Relaxed surfaces of ScFe6Sn6 (P6/mmm)

Miller indices refer to the conventional cell with roughly a = 5.4 Å, c = 8.9 Å. A slab's termination, or an adsorbate's site, needn't be the most stable one. Unless it was free, the lattice is the bulk crystal's, which may come from another functional.

A (0001) slab (12 Fe, 2 Sc and 12 Sn atoms), relaxed in r2SCAN:
26
Lattice="5.3668 0 0 0 9.2956 0 0 0 23.8101" pbc="T T F"
Sn 0 6.073 7.349
Sn 2.683 7.871 7.349
Sn 0 0.061 8.862
Sn 2.683 4.587 8.862
Fe 2.683 0.031 9.683
Fe 1.342 2.324 9.738
Fe 4.025 2.324 9.738
Fe 0 4.617 9.683
Fe 1.342 6.972 9.669
Fe 4.025 6.972 9.669
Sc 0 0 11.908
Sn 2.683 1.542 11.929
Sn 0 3.105 11.929
Sc 2.683 4.648 11.908
Sn 0 6.19 11.879
Sn 2.683 7.754 11.879
Fe 1.342 2.324 14.139
Fe 4.025 2.324 14.139
Fe 0 4.679 14.126
Fe 1.342 6.972 14.07
Fe 4.025 6.972 14.07
Fe 2.683 9.265 14.126
Sn 2.683 4.709 14.952
Sn 0 9.234 14.952
Sn 2.683 1.424 16.46
Sn 0 3.223 16.46

A (0001) slab with F added as an adsorbate (1 F, 24 Fe, 4 Sc and 24 Sn atoms, net moment 0.9 μB), relaxed in r2SCAN with the first 32 atoms held:
53
Lattice="5.3668 9.2956 0 -5.3668 9.2956 0 0 0 23.8101" pbc="T T F"
Sn 0 6.073 6.099
Sn -2.683 7.871 6.099
Sn 2.683 7.871 6.099
Sn 0 15.368 6.099
Sn 0 0.061 7.612
Sn 0 9.356 7.612
Sn -2.683 13.882 7.612
Sn 2.683 13.882 7.612
Fe 0 4.617 8.433
Fe -4.025 6.972 8.419
Fe -1.342 6.972 8.419
Fe 1.342 6.972 8.419
Fe 4.025 6.972 8.419
Fe -2.683 9.327 8.433
Fe 2.683 9.327 8.433
Fe 0 13.912 8.433
Fe -1.342 2.324 8.488
Fe 1.342 2.324 8.488
Fe -1.342 11.619 8.488
Fe 1.342 11.619 8.488
Sn 0 6.19 10.629
Sn -2.683 7.754 10.629
Sn 2.683 7.754 10.629
Sn 0 15.485 10.629
Sc 0 0 10.658
Sn 0 3.105 10.679
Sc -2.683 4.648 10.658
Sc 2.683 4.648 10.658
Sc 0 9.295 10.658
Sn -2.683 10.838 10.679
Sn 2.683 10.838 10.679
Sn 0 12.401 10.679
Fe 1.341 6.979 12.825
Fe 4.026 6.979 12.825
Fe 2.683 9.269 12.842
Fe 1.337 2.32 12.901
Fe -0.001 4.683 12.871
Fe -1.242 6.933 12.88
Fe -2.683 9.398 12.918
Fe -1.337 11.616 12.901
Fe 1.342 11.596 12.859
Fe 4.025 11.596 12.859
Fe 0.001 13.978 12.871
Fe 1.242 16.228 12.88
Sn 2.683 4.711 13.703
Sn 0.087 9.287 13.711
Sn 5.28 9.287 13.711
Sn 2.683 13.876 13.673
F -2.684 7.666 14.178
Sn -0.077 3.262 15.208
Sn 2.683 10.698 15.205
Sn 0.077 12.557 15.208
Sn -2.683 10.931 15.251

A (0001) slab (24 Fe, 4 Sc and 24 Sn atoms), relaxed in r2SCAN with the first 32 atoms held:
52
Lattice="5.3668 9.2956 0 -5.3668 9.2956 0 0 0 23.8101" pbc="T T F"
Sn 0 6.073 6.099
Sn -2.683 7.871 6.099
Sn 2.683 7.871 6.099
Sn 0 15.368 6.099
Sn 0 0.061 7.612
Sn 0 9.356 7.612
Sn -2.683 13.882 7.612
Sn 2.683 13.882 7.612
Fe 0 4.617 8.433
Fe -4.025 6.972 8.419
Fe -1.342 6.972 8.419
Fe 1.342 6.972 8.419
Fe 4.025 6.972 8.419
Fe -2.683 9.327 8.433
Fe 2.683 9.327 8.433
Fe 0 13.912 8.433
Fe -1.342 2.324 8.488
Fe 1.342 2.324 8.488
Fe -1.342 11.619 8.488
Fe 1.342 11.619 8.488
Sn 0 6.19 10.629
Sn -2.683 7.754 10.629
Sn 2.683 7.754 10.629
Sn 0 15.485 10.629
Sc 0 0 10.658
Sn 0 3.105 10.679
Sc -2.683 4.648 10.658
Sc 2.683 4.648 10.658
Sc 0 9.295 10.658
Sn -2.683 10.838 10.679
Sn 2.683 10.838 10.679
Sn 0 12.401 10.679
Fe -4.025 6.978 12.819
Fe -1.341 6.978 12.819
Fe 1.34 6.978 12.822
Fe 4.027 6.978 12.822
Fe -1.341 2.324 12.888
Fe 1.344 2.327 12.891
Fe -0.001 4.682 12.878
Fe -2.683 9.273 12.882
Fe 2.683 9.267 12.878
Fe -1.344 11.623 12.891
Fe 1.341 11.62 12.888
Fe 0.001 13.977 12.878
Sn -2.683 4.714 13.702
Sn 2.683 4.713 13.7
Sn 0 9.239 13.701
Sn 0 18.534 13.701
Sn -0.004 3.227 15.211
Sn -2.683 10.727 15.214
Sn 2.683 10.728 15.21
Sn 0.004 12.523 15.211
